Relaxed point defects in Cd2SiO4 (Pnma)

Each is one defect in a periodic cell, named by the atoms that it adds and removes. Nearby atoms may have rearranged, and its site needn't be the most stable one. Unless it was free, the lattice is the bulk crystal's, which may come from another functional.

O in place of one Cd atom (Cd31O65Si16, charge -2), loosely relaxed in r2SCAN:
112
Lattice="0 -6.5573 -10.1036 0 6.5573 -10.1036 11.0444 -6.5573 0" pbc="T T T"
O 2.333 -0.472 -18.501
O 10.778 -7.665 -18.151
Si 1.313 -1.577 -17.936
Cd 5.55 -3.296 -17.723
Si 9.9 -4.883 -17.324
O 0.412 1.603 -16.706
O 9.11 -6.144 -16.606
O 9.255 -3.541 -16.579
O 6.569 -1.65 -16.444
O 1.251 -1.663 -16.305
O 5.955 -4.91 -16.165
O 3.709 -3.586 -16.228
O 3.744 0.349 -16.124
Si 4.419 -4.893 -15.534
Cd 11.023 -6.586 -15.211
Cd 0.068 -3.287 -15.177
Cd 3.174 -1.62 -15.152
Cd 7.93 -4.889 -15.06
Si 6.634 -1.63 -14.819
O 7.328 -6.877 -14.118
O 7.349 -2.932 -14.121
O 5.12 -1.606 -14.13
O 4.434 -4.89 -13.909
O 9.995 -4.949 -13.912
O 10.62 -8.189 -13.673
O 1.856 -2.93 -13.641
O 1.812 -0.301 -13.632
Si 1.092 -1.63 -12.986
Cd 5.532 -6.524 -12.652
Cd 2.363 -4.961 -12.688
Cd 2.41 1.666 -12.707
Cd 8.66 -8.211 -12.558
Cd 5.524 -3.257 -12.643
Cd 5.663 0.07 -12.631
Cd 8.688 -1.599 -12.502
Si 9.946 -4.926 -12.289
O 0.408 -4.969 -11.723
O 9.159 -3.633 -11.659
O 9.28 -10.117 -11.629
O 9.225 -6.239 -11.607
O 0.421 1.663 -11.626
O 6.603 -8.165 -11.388
O 1.041 -1.653 -11.362
O 6.559 -1.629 -11.373
O 1.248 4.803 -11.448
O 3.751 -6.199 -11.188
O 3.714 -3.59 -11.156
O 3.743 0.335 -11.17
O 3.708 2.952 -11.157
O 5.987 -4.884 -11.128
O 5.984 1.68 -11.074
Si 4.453 -4.892 -10.485
Si 4.438 1.649 -10.476
Cd 3.089 -8.147 -10.237
Cd 11.024 -3.131 -10.203
Cd 3.078 -1.625 -10.235
Cd 11.023 -6.566 -10.125
Cd 0.075 -3.481 -10.1
Cd 8.026 1.576 -10.052
Cd 7.948 -4.893 -10.022
Si 6.619 -8.187 -9.76
Si 6.541 -1.631 -9.749
O 10.015 -1.414 -9.312
O 7.349 -9.493 -9.087
O 5.078 -8.218 -9.144
O 7.312 -6.864 -9.074
O 7.262 -2.947 -9.078
O 5.005 -1.657 -9.109
O 7.198 -0.3 -9.058
O 4.469 -4.909 -8.862
O 9.992 -4.903 -8.883
O 9.861 -11.346 -8.809
O 4.41 1.652 -8.848
O 10.607 -8.218 -8.632
O 1.826 -2.974 -8.613
O 1.825 -0.348 -8.646
O 1.624 3.585 -8.608
Si 1.078 -1.655 -7.974
Cd 2.401 -4.942 -7.658
Cd 2.382 1.65 -7.7
Cd 5.415 -6.595 -7.595
Cd 5.512 -3.288 -7.596
Cd 5.471 0.003 -7.589
Cd 8.644 -8.198 -7.539
Cd 8.566 -1.585 -7.528
Si 9.968 -4.896 -7.26
O 9.223 -6.203 -6.586
O 9.267 -3.563 -6.599
O 0.448 1.616 -6.593
O 1.055 -1.632 -6.349
O 6.558 -1.627 -6.32
O 5.996 -4.911 -6.079
O 3.736 -3.603 -6.101
O 3.69 0.355 -6.114
Si 4.482 -4.892 -5.397
Cd 3.115 -1.634 -5.191
Cd 11.02 -6.569 -5.055
Cd 0.01 -3.293 -5.07
Cd 7.971 -4.893 -4.997
Si 6.6 -1.626 -4.696
O 7.369 -6.874 -4.082
O 5.07 -1.624 -4.052
O 7.333 -2.936 -4.033
O 9.996 -4.875 -3.867
O 4.522 -4.874 -3.772
O 1.837 -2.987 -3.688
O 1.864 -0.364 -3.641
O 10.643 -8.209 -3.527
Si 1.156 -1.673 -2.93
Cd 5.54 -3.244 -2.501
Si 9.936 -4.917 -2.214
O 8.96 -6.111 -1.715

O in place of one Cd atom (Cd31O65Si16, charge -4), loosely relaxed in r2SCAN:
112
Lattice="0 -6.5573 -10.1036 0 6.5573 -10.1036 11.0444 -6.5573 0" pbc="T T T"
O 2.241 -0.727 -18.306
Si 1.085 -1.789 -17.964
Cd 5.42 -3.257 -17.727
Si 9.949 -4.912 -17.34
O 0.442 1.58 -16.687
O 9.182 -6.2 -16.643
O 9.257 -3.604 -16.578
O 6.524 -1.663 -16.437
O 0.951 -1.801 -16.314
O 5.942 -4.888 -16.17
O 3.671 -3.598 -16.228
O 3.69 0.35 -16.103
Si 4.401 -4.9 -15.538
Cd 3.046 -1.637 -15.251
Cd 11.001 -6.618 -15.169
Cd 7.93 -4.888 -15.088
Si 6.55 -1.646 -14.81
O 7.358 -6.878 -14.159
O 5.032 -1.645 -14.15
O 7.309 -2.938 -14.132
O 4.406 -4.907 -13.932
O 9.968 -4.944 -13.89
O 1.826 -2.958 -13.679
O 10.587 -8.223 -13.617
O 1.773 -0.337 -13.627
Si 1.076 -1.684 -12.963
Cd 2.399 -5.01 -12.669
Cd 5.692 -6.442 -12.614
Cd 5.519 -3.285 -12.591
Cd 5.541 0.038 -12.631
Cd 2.357 1.631 -12.641
Cd 8.635 -8.255 -12.531
Cd 8.625 -1.623 -12.543
Si 9.914 -4.935 -12.26
O 0.353 -4.887 -11.932
O 9.102 -10.203 -11.672
O 9.146 -6.238 -11.618
O 9.167 -3.619 -11.618
O 0.374 1.609 -11.581
O 6.621 -8.23 -11.374
O 3.908 -6.329 -11.363
O 6.584 -1.572 -11.368
O 1.112 4.777 -11.406
O 1.045 -1.71 -11.342
O 3.777 -3.492 -11.248
O 5.904 -4.853 -11.106
O 3.69 0.345 -11.139
O 5.94 1.674 -11.103
O 3.67 2.979 -11.116
Si 4.41 1.667 -10.465
Si 4.078 -4.93 -10.396
Cd 2.972 -7.984 -10.193
Cd 3.077 -1.651 -10.178
Cd 10.912 -6.665 -10.123
Cd 10.891 -3.126 -10.11
Cd 8.021 1.64 -10.058
Cd 7.789 -4.914 -10.025
Cd 0.561 -3.863 -10.021
O 2.445 -5.079 -9.914
Si 6.59 -8.226 -9.752
Si 6.604 -1.584 -9.748
O 5.047 -8.199 -9.156
O 7.351 -6.943 -9.072
O 7.375 -2.868 -9.081
O 5.073 -1.602 -9.103
O 7.298 -0.266 -9.053
O 7.27 -9.549 -9.043
O 9.868 -4.947 -8.871
O 9.938 -11.36 -8.825
O 4.705 -4.925 -8.835
O 4.427 1.629 -8.84
O 1.727 -0.286 -8.651
O 10.593 -8.264 -8.582
O 1.586 3.379 -8.588
O 1.937 -2.847 -8.455
O 10.654 -1.548 -8.517
Si 1.048 -1.602 -7.928
Cd 2.423 -5.075 -7.721
Cd 2.346 1.584 -7.656
Cd 5.46 -6.584 -7.587
Cd 5.5 -3.267 -7.607
Cd 8.688 -1.615 -7.558
Cd 5.541 0.033 -7.585
Cd 8.626 -8.263 -7.548
Si 9.871 -4.956 -7.245
O 9.127 -6.266 -6.576
O 9.153 -3.636 -6.576
O 0.345 1.559 -6.568
O 1.008 -1.566 -6.293
O 6.583 -1.628 -6.34
O 5.931 -4.908 -6.055
O 3.703 -3.579 -6.068
O 3.692 0.342 -6.134
Si 4.416 -4.881 -5.382
Cd 3.085 -1.619 -5.153
Cd 0.053 -3.323 -5.083
Cd 10.921 -6.599 -5.019
Cd 7.862 -4.904 -5.001
Cd 11.006 -3.385 -4.989
Si 6.587 -1.621 -4.712
O 7.274 -6.888 -4.059
O 5.065 -1.576 -4.071
O 7.283 -2.933 -4.029
O 9.814 -4.951 -3.89
O 4.454 -4.869 -3.754
O 1.804 -3.02 -3.624
O 1.793 -0.407 -3.611
O 10.589 -8.276 -3.536
Si 1.086 -1.71 -2.895
Cd 5.438 -3.191 -2.496
Si 9.842 -4.943 -2.232
O 9.023 -6.206 -1.632

O in place of one Cd atom (Cd31O65Si16, charge -1, atomic moments summing to 0.9 μB), loosely relaxed in r2SCAN:
112
Lattice="0 -6.5573 -10.1036 0 6.5573 -10.1036 11.0444 -6.5573 0" pbc="T T T"
O 2.293 -0.431 -18.55
O 10.787 -7.545 -18.416
Si 1.359 -1.579 -17.974
Cd 5.551 -3.29 -17.716
Si 9.903 -4.884 -17.321
O 0.414 1.603 -16.707
O 9.151 -6.181 -16.612
O 9.241 -3.56 -16.576
O 1.133 -1.637 -16.383
O 6.58 -1.648 -16.434
O 5.943 -4.906 -16.168
O 3.692 -3.574 -16.228
O 3.732 0.345 -16.135
Si 4.408 -4.882 -15.53
Cd 11.025 -6.557 -15.163
Cd 3.149 -1.623 -15.175
Cd 7.909 -4.887 -15.065
Cd 0.054 -3.308 -15.143
Si 6.63 -1.626 -14.807
O 7.324 -6.877 -14.128
O 7.341 -2.932 -14.106
O 5.108 -1.598 -14.135
O 4.44 -4.876 -13.906
O 9.953 -4.946 -13.919
O 10.616 -8.197 -13.665
O 1.847 -2.945 -13.668
O 1.819 -0.327 -13.662
Si 1.095 -1.646 -12.993
Cd 2.376 -4.963 -12.687
Cd 2.438 1.633 -12.741
Cd 8.648 -8.245 -12.559
Cd 5.567 -6.496 -12.644
Cd 5.51 -3.236 -12.631
Cd 5.653 0.06 -12.617
Cd 8.679 -1.619 -12.509
Si 9.932 -4.959 -12.297
O 0.425 -4.98 -11.717
O 0.435 1.553 -11.691
O 9.275 -10.149 -11.623
O 9.191 -6.256 -11.613
O 9.233 -3.635 -11.622
O 6.595 -8.168 -11.381
O 1.052 -1.675 -11.371
O 6.584 -1.624 -11.35
O 1.22 4.826 -11.432
O 3.773 -6.186 -11.189
O 3.734 0.326 -11.167
O 6.002 -4.856 -11.108
O 3.714 -3.58 -11.148
O 5.965 1.683 -11.065
O 3.68 2.95 -11.149
Si 4.462 -4.877 -10.479
Si 4.418 1.647 -10.474
Cd 3.128 -8.124 -10.288
Cd 0.133 3.271 -10.28
Cd 3.08 -1.624 -10.22
Cd 10.983 -6.623 -10.137
Cd 0.089 -3.498 -10.097
Cd 8.01 1.606 -10.052
Cd 7.965 -4.884 -10.008
Si 6.619 -8.178 -9.753
Si 6.579 -1.621 -9.728
O 10.098 -1.44 -9.353
O 7.341 -9.488 -9.079
O 5.076 -8.207 -9.137
O 7.319 -6.854 -9.071
O 5.036 -1.657 -9.107
O 7.332 -2.917 -9.041
O 7.237 -0.293 -9.021
O 4.471 -4.903 -8.855
O 10.038 -4.865 -8.898
O 9.867 -11.372 -8.808
O 4.391 1.658 -8.845
O 10.593 -8.239 -8.62
O 1.831 -2.964 -8.607
O 1.8 -0.34 -8.65
O 1.604 3.581 -8.624
Si 1.069 -1.652 -7.971
Cd 2.386 1.619 -7.675
Cd 5.448 -6.585 -7.589
Cd 2.418 -4.905 -7.639
Cd 5.506 -3.29 -7.595
Cd 5.442 0.011 -7.591
Cd 8.637 -8.181 -7.526
Cd 8.485 -1.553 -7.424
Si 9.985 -4.851 -7.271
O 9.206 -6.142 -6.611
O 9.322 -3.482 -6.635
O 0.454 1.632 -6.584
O 1.044 -1.628 -6.345
O 6.496 -1.624 -6.299
O 5.992 -4.915 -6.078
O 3.731 -3.601 -6.086
O 3.678 0.359 -6.097
Si 4.477 -4.9 -5.398
Cd 3.105 -1.632 -5.171
Cd 11.007 -6.564 -5.061
Cd 0.007 -3.29 -5.063
Cd 7.967 -4.897 -5
Si 6.573 -1.627 -4.674
O 7.366 -6.87 -4.067
O 7.32 -2.944 -4.039
O 5.052 -1.616 -4.015
O 4.522 -4.887 -3.773
O 9.974 -4.904 -3.849
O 1.824 -2.995 -3.657
O 1.853 -0.361 -3.632
O 10.635 -8.21 -3.53
Si 1.143 -1.667 -2.927
Cd 5.53 -3.246 -2.495
Si 9.945 -4.954 -2.191
O 9.006 -6.158 -1.65

O in place of one Cd atom (Cd31O65Si16, charge -3, atomic moments summing to 0.9 μB), loosely relaxed in r2SCAN:
112
Lattice="0 -6.5573 -10.1036 0 6.5573 -10.1036 11.0444 -6.5573 0" pbc="T T T"
O 2.119 -0.557 -18.461
Si 1.086 -1.709 -18.003
Cd 5.46 -3.292 -17.7
Si 9.937 -4.909 -17.33
O 0.436 1.612 -16.692
O 9.196 -6.206 -16.625
O 9.233 -3.604 -16.579
O 1.013 -1.736 -16.351
O 6.541 -1.677 -16.44
O 3.675 -3.618 -16.207
O 5.935 -4.918 -16.138
O 3.689 0.326 -16.13
Si 4.391 -4.925 -15.514
Cd 11.041 -6.585 -15.17
Cd 3.063 -1.652 -15.231
Cd 7.933 -4.917 -15.075
Si 6.565 -1.66 -14.815
O 5.046 -1.661 -14.153
O 7.332 -6.886 -14.12
O 7.311 -2.957 -14.125
O 4.389 -4.932 -13.899
O 9.969 -4.94 -13.887
O 1.81 -2.965 -13.664
O 10.587 -8.203 -13.629
O 1.787 -0.34 -13.623
Si 1.07 -1.676 -12.966
Cd 2.357 -4.995 -12.668
Cd 2.363 1.638 -12.657
Cd 5.581 -6.52 -12.611
Cd 5.565 -3.31 -12.617
Cd 5.553 0.011 -12.63
Cd 8.633 -8.239 -12.523
Cd 8.633 -1.61 -12.535
Si 9.916 -4.924 -12.26
O 0.341 -4.958 -11.862
O 9.183 -10.159 -11.625
O 9.153 -6.228 -11.607
O 9.158 -3.615 -11.618
O 0.38 1.626 -11.585
O 6.589 -8.236 -11.369
O 6.577 -1.604 -11.36
O 1.123 4.773 -11.407
O 1.037 -1.704 -11.342
O 3.821 -6.332 -11.237
O 3.848 -3.448 -11.199
O 5.876 -4.914 -11.112
O 3.695 0.334 -11.144
O 5.955 1.642 -11.094
O 3.694 2.95 -11.134
Si 4.425 1.642 -10.463
Si 4.206 -4.901 -10.421
Cd 2.999 -8.166 -10.17
Cd 3.08 -1.608 -10.168
Cd 10.931 -6.633 -10.121
O 2.453 -4.9 -10.065
Cd 0.337 -3.689 -10.072
Cd 10.903 -3.125 -10.113
Cd 7.814 -4.927 -10.034
Cd 8.013 1.62 -10.048
Si 6.58 -8.233 -9.745
Si 6.593 -1.614 -9.739
O 5.043 -8.226 -9.125
O 7.325 -6.932 -9.077
O 7.343 -2.917 -9.081
O 5.065 -1.616 -9.081
O 7.284 -9.547 -9.047
O 7.304 -0.306 -9.043
O 9.899 -4.934 -8.875
O 9.916 -11.38 -8.818
O 4.632 -4.919 -8.816
O 4.43 1.62 -8.837
O 10.595 -8.289 -8.623
O 1.729 -0.29 -8.639
O 1.687 3.478 -8.607
O 1.91 -2.876 -8.512
O 10.624 -1.595 -8.511
Si 1.045 -1.617 -7.943
Cd 2.407 -5.007 -7.722
Cd 2.351 1.617 -7.663
Cd 8.631 -8.257 -7.551
Cd 5.455 -6.597 -7.582
Cd 5.523 -3.276 -7.579
Cd 5.532 0.015 -7.571
Cd 8.67 -1.615 -7.545
Si 9.889 -4.947 -7.249
O 9.168 -6.272 -6.586
O 9.149 -3.642 -6.575
O 0.366 1.597 -6.576
O 1.001 -1.586 -6.313
O 6.591 -1.633 -6.32
O 5.936 -4.929 -6.051
O 3.702 -3.603 -6.077
O 3.682 0.324 -6.118
Si 4.412 -4.911 -5.391
Cd 3.08 -1.645 -5.157
Cd 0.015 -3.302 -5.075
Cd 10.965 -6.567 -5.019
Cd 7.883 -4.924 -5
Cd 10.997 -3.323 -5.034
Si 6.592 -1.633 -4.694
O 7.29 -6.904 -4.066
O 5.061 -1.613 -4.059
O 7.299 -2.946 -4.017
O 9.848 -4.908 -3.883
O 4.447 -4.904 -3.762
O 1.795 -3.012 -3.637
O 1.812 -0.4 -3.603
O 10.592 -8.242 -3.533
Si 1.09 -1.701 -2.895
Cd 5.49 -3.259 -2.511
Si 9.844 -4.93 -2.227
O 8.95 -6.16 -1.668

O in place of one Si atom (Cd32O65Si15, charge -2), loosely relaxed in r2SCAN:
112
Lattice="0 -6.5573 -10.1036 0 6.5573 -10.1036 11.0444 -6.5573 0" pbc="T T T"
O 1.728 -0.347 -18.794
Si 1.032 -1.643 -18.053
Cd 5.474 -3.238 -17.664
Si 9.937 -4.915 -17.319
O 0.422 1.654 -16.674
O 9.215 -6.229 -16.644
O 9.209 -3.604 -16.641
O 3.545 0.135 -16.551
O 6.605 -1.689 -16.411
O 0.998 -1.616 -16.43
O 3.692 -3.623 -16.164
O 5.959 -4.917 -16.134
Si 4.431 -4.927 -15.491
Cd 3.107 -1.59 -15.268
Cd 11.039 -9.833 -15.128
Cd 7.924 -4.91 -15.07
Cd 11.018 -3.274 -15.145
Cd 0.005 0.014 -15.144
Si 6.606 -1.635 -14.792
O 5.074 -1.65 -14.157
O 7.351 -6.893 -14.097
O 7.345 -2.932 -14.082
O 4.465 -4.916 -13.865
O 9.952 -4.917 -13.886
O 1.809 -2.949 -13.671
O 1.816 -0.334 -13.666
O 10.598 -8.185 -13.611
Si 1.092 -1.638 -12.983
Cd 2.404 -4.911 -12.724
Cd 5.491 0.072 -12.667
Cd 2.456 1.649 -12.717
Cd 5.555 -6.541 -12.603
Cd 5.53 -3.252 -12.607
Cd 8.623 -8.184 -12.538
Cd 8.603 -1.648 -12.523
Si 9.938 -4.921 -12.25
O 9.212 -10.155 -11.587
O 9.234 -6.236 -11.578
O 0.413 -4.918 -11.648
O 9.233 -3.606 -11.578
O 0.448 1.627 -11.646
O 6.567 -8.242 -11.378
O 1.072 -1.653 -11.357
O 6.535 -1.549 -11.384
O 1.06 4.914 -11.358
O 3.699 -6.218 -11.18
O 3.694 -3.595 -11.201
O 5.966 -4.901 -11.068
O 3.662 0.33 -11.032
O 5.932 1.637 -11.014
O 3.658 2.97 -10.999
Si 4.407 -4.901 -10.48
Si 4.403 1.645 -10.392
Cd 3.137 -1.655 -10.152
Cd 3.126 -8.161 -10.13
Cd 11.017 -6.582 -10.099
Cd 0.009 -3.295 -10.105
Cd 10.99 -0.017 -10.131
Cd -0.001 3.259 -10.11
Cd 7.916 1.646 -10.018
Si 6.621 -1.587 -9.753
Si 6.642 -8.231 -9.743
Cd 7.86 -4.922 -9.726
O 7.572 -7.029 -9.194
O 7.506 -2.819 -9.185
O 5.129 -8.092 -9.08
O 5.113 -1.715 -9.063
O 7.261 -9.583 -9.042
O 7.278 -0.257 -9.045
O 4.348 -4.873 -8.881
O 9.972 -11.474 -8.842
O 10.052 -4.936 -8.816
O 4.437 1.634 -8.757
O 10.612 -8.244 -8.565
O 1.834 -2.964 -8.612
O 10.552 -1.653 -8.608
O 1.807 -0.347 -8.596
O 1.784 3.604 -8.588
Si 1.097 -1.664 -7.923
Cd 2.388 -4.971 -7.699
Cd 2.42 1.633 -7.651
Cd 5.503 -0.017 -7.558
Cd 8.616 -8.163 -7.489
Cd 5.473 -6.488 -7.461
Cd 5.556 -3.364 -7.523
Cd 8.613 -1.675 -7.489
Si 10.038 -4.93 -7.189
O 6.907 -4.953 -7.128
O 9.388 -6.279 -6.52
O 9.362 -3.588 -6.532
O 0.526 1.64 -6.529
O 1.103 -1.676 -6.296
O 6.592 -1.608 -6.314
O 3.75 -3.712 -6.121
O 3.707 0.306 -6.046
O 3.966 -4.932 -5.366
Cd 7.806 -4.914 -5.154
Cd 3.121 -1.692 -5.088
Cd 0.016 0.008 -5.018
Si 6.611 -1.636 -4.692
O 7.33 -6.86 -4.061
O 7.343 -2.959 -4.06
O 5.082 -1.596 -4.052
O 9.927 -4.911 -3.802
O 1.797 -2.936 -3.573
O 1.798 -0.326 -3.551
O 10.581 -8.197 -3.507
O 4.479 -4.805 -3.49
Si 1.072 -1.639 -2.874
Cd 5.532 -3.265 -2.477
Si 9.917 -4.908 -2.186
O 9.198 -6.22 -1.494

O in place of one Si atom (Cd32O65Si15, charge -1, atomic moments summing to 0.9 μB), loosely relaxed in r2SCAN:
112
Lattice="0 -6.5573 -10.1036 0 6.5573 -10.1036 11.0444 -6.5573 0" pbc="T T T"
O 1.763 -0.333 -18.735
Si 1.05 -1.645 -18.039
Cd 5.465 -3.257 -17.685
Si 9.943 -4.918 -17.314
O 9.207 -6.229 -16.647
O 9.216 -3.605 -16.633
O 0.421 1.641 -16.643
O 3.606 0.034 -16.483
O 6.593 -1.696 -16.421
O 1.004 -1.634 -16.415
O 3.7 -3.647 -16.192
O 5.975 -4.916 -16.149
Si 4.45 -4.937 -15.501
Cd 3.079 -1.686 -15.236
Cd 11.005 -6.564 -15.132
Cd 7.926 -4.903 -15.066
Cd 0.008 -3.292 -15.118
Cd 11.006 -3.273 -15.129
Si 6.587 -1.626 -14.804
O 7.366 -6.916 -14.116
O 7.348 -2.902 -14.086
O 5.057 -1.657 -14.149
O 4.481 -4.921 -13.875
O 9.935 -4.923 -13.863
O 1.821 -2.939 -13.652
O 10.599 -8.2 -13.603
O 1.799 -0.319 -13.649
Si 1.088 -1.633 -12.965
Cd 2.42 -4.911 -12.709
Cd 5.459 0.036 -12.707
Cd 2.306 1.652 -12.685
Cd 5.596 -6.519 -12.578
Cd 5.555 -3.271 -12.589
Cd 8.623 -8.197 -12.538
Cd 8.6 -1.641 -12.518
Si 9.881 -4.928 -12.225
O 9.224 -10.157 -11.589
O 9.185 -6.251 -11.568
O 0.429 -4.916 -11.644
O 9.18 -3.604 -11.574
O 0.381 1.623 -11.585
O 6.575 -8.241 -11.387
O 6.538 -1.546 -11.399
O 1.07 -1.65 -11.338
O 1.046 4.913 -11.334
O 3.705 -6.218 -11.162
O 3.697 -3.592 -11.189
O 3.672 0.334 -11.18
O 5.918 1.639 -11.174
O 3.666 2.96 -11.151
O 5.963 -4.897 -11.016
Si 4.393 -4.898 -10.451
Si 4.401 1.643 -10.495
Cd 3.125 -1.648 -10.164
Cd 3.109 -8.171 -10.146
Cd 10.954 -6.61 -10.077
Cd 0.047 -3.316 -10.08
Cd 10.957 -3.273 -10.093
Cd 11.02 0.006 -10.104
Cd 7.92 1.65 -10.068
Si 6.635 -8.254 -9.754
Si 6.622 -1.56 -9.771
Cd 7.81 -4.925 -9.611
O 7.558 -7.067 -9.161
O 7.521 -2.769 -9.174
O 7.229 -9.623 -9.069
O 5.113 -8.117 -9.107
O 5.106 -1.698 -9.093
O 7.238 -0.207 -9.077
O 4.428 1.634 -8.87
O 9.983 -11.471 -8.834
O 4.324 -4.868 -8.846
O 10.033 -4.942 -8.807
O 1.871 -2.995 -8.551
O 10.567 -1.636 -8.59
O 1.84 -0.371 -8.608
O 1.796 3.609 -8.602
O 10.642 -8.259 -8.54
Si 1.132 -1.678 -7.903
Cd 2.422 1.624 -7.681
Cd 5.545 -3.331 -7.577
Cd 5.501 0.004 -7.583
Cd 8.629 -8.186 -7.485
Cd 5.498 -6.505 -7.492
Cd 2.439 -4.987 -7.545
Cd 8.616 -1.664 -7.479
O 6.898 -4.931 -7.207
Si 10.045 -4.934 -7.183
O 9.377 -6.277 -6.514
O 9.367 -3.589 -6.528
O 0.535 1.627 -6.537
O 1.131 -1.672 -6.272
O 6.558 -1.618 -6.323
O 3.726 0.303 -6.07
O 3.804 -3.724 -5.907
Cd 7.818 -4.908 -5.21
O 4.573 -4.712 -5.226
Cd 3.106 -1.614 -5.04
Cd 0.011 0.001 -5.014
Si 6.592 -1.64 -4.701
O 7.252 -6.809 -4.085
O 7.276 -2.999 -4.08
O 5.074 -1.582 -4.026
O 9.943 -4.914 -3.803
O 4.315 -4.739 -3.823
O 10.573 -8.193 -3.498
O 1.782 -2.937 -3.544
O 1.793 -0.327 -3.527
Si 1.056 -1.636 -2.85
Cd 5.514 -3.238 -2.526
Si 9.935 -4.91 -2.185
O 9.216 -6.224 -1.495

O in place of one Si atom (Cd32O65Si15, charge +1, atomic moments summing to 2.5 μB), loosely relaxed in r2SCAN:
112
Lattice="0 -6.5573 -10.1036 0 6.5573 -10.1036 11.0444 -6.5573 0" pbc="T T T"
O 1.805 -0.362 -18.706
Si 1.072 -1.673 -18.027
Cd 5.52 -3.267 -17.693
Si 9.962 -4.921 -17.318
O 3.506 -0.104 -16.693
O 0.453 1.633 -16.674
O 9.231 -6.229 -16.641
O 9.238 -3.609 -16.64
O 1.002 -1.68 -16.405
O 6.571 -1.589 -16.429
O 5.991 -4.914 -16.179
O 3.725 -3.624 -16.213
Si 4.459 -4.922 -15.533
Cd 3.09 -1.733 -15.215
Cd 0.011 -0.004 -15.16
Cd 11.043 -9.843 -15.135
Cd 7.944 -4.915 -15.077
Si 6.601 -1.606 -14.805
O 7.322 -6.904 -14.14
O 7.317 -2.926 -14.136
O 5.07 -1.569 -14.148
O 4.467 -4.923 -13.906
O 9.978 -4.922 -13.894
O 1.863 -0.321 -13.67
O 10.633 -8.177 -13.622
O 1.831 -2.952 -13.64
Si 1.119 -1.624 -12.977
Cd 5.537 -6.55 -12.651
Cd 2.425 -4.924 -12.684
Cd 5.524 -3.285 -12.659
Cd 2.381 1.633 -12.677
Cd 8.669 -8.183 -12.563
Cd 8.665 -1.659 -12.561
Cd 5.627 -0.081 -12.515
Si 9.945 -4.922 -12.269
O 9.239 -10.163 -11.591
O 9.22 -6.229 -11.585
O 0.459 -4.925 -11.589
O 9.222 -3.613 -11.588
O 0.431 1.634 -11.614
O 6.667 -8.139 -11.359
O 6.659 -1.703 -11.357
O 1.086 -1.616 -11.352
O 1.082 4.889 -11.351
O 3.74 0.331 -11.191
O 3.736 2.942 -11.197
O 3.729 -6.232 -11.135
O 5.989 -4.915 -11.137
O 3.728 -3.605 -11.141
O 5.995 1.641 -11.109
Si 4.466 -4.917 -10.477
Si 4.448 1.639 -10.48
Cd 3.105 -8.208 -10.177
Cd 3.109 -1.633 -10.174
Cd 11.021 -6.555 -10.088
Cd 0.002 -3.264 -10.099
Cd 11.025 -3.293 -10.09
Cd 11.039 -0.025 -10.099
Cd 7.933 -4.918 -10.024
Cd 7.966 1.64 -9.994
Si 6.642 -8.184 -9.733
Si 6.639 -1.658 -9.731
O 5.091 -8.245 -9.158
O 7.376 -9.491 -9.063
O 5.09 -1.599 -9.147
O 7.373 -0.347 -9.069
O 7.307 -6.861 -9.017
O 7.306 -2.98 -9.01
O 4.456 1.64 -8.86
O 10.005 -11.478 -8.84
O 4.508 -4.915 -8.849
O 9.951 -4.924 -8.823
O 10.596 -8.195 -8.581
O 1.814 -2.933 -8.594
O 10.589 -1.654 -8.586
O 1.813 -0.321 -8.616
O 1.808 3.583 -8.611
Si 1.079 -1.62 -7.92
Cd 2.416 -4.927 -7.671
Cd 2.403 1.631 -7.654
Cd 5.476 -6.571 -7.608
Cd 5.471 -3.264 -7.596
Cd 5.535 -0.004 -7.592
Cd 8.637 -8.197 -7.471
Cd 8.637 -1.643 -7.471
Si 9.926 -4.922 -7.198
O 3.516 -3.214 -6.554
O 0.417 1.634 -6.563
O 9.184 -6.221 -6.506
O 9.186 -3.62 -6.509
O 6.573 -1.69 -6.323
O 1.016 -1.607 -6.298
O 3.736 0.331 -6.112
O 5.761 -4.923 -5.822
O 4.562 -4.985 -5.115
Cd 0.02 -3.286 -5.055
Cd 3.096 -1.553 -5.107
Cd 11.041 -6.563 -5.034
Cd 8.002 -4.915 -4.881
Si 6.606 -1.669 -4.699
O 7.343 -6.862 -4.009
O 7.351 -2.968 -4.007
O 5.076 -1.704 -4.039
O 4.704 -4.916 -3.785
O 10.025 -4.922 -3.766
O 1.858 -2.968 -3.561
O 10.63 -8.223 -3.518
O 1.832 -0.338 -3.539
Si 1.117 -1.663 -2.872
Cd 5.625 -3.196 -2.415
Si 9.976 -4.921 -2.14
O 9.233 -6.233 -1.487
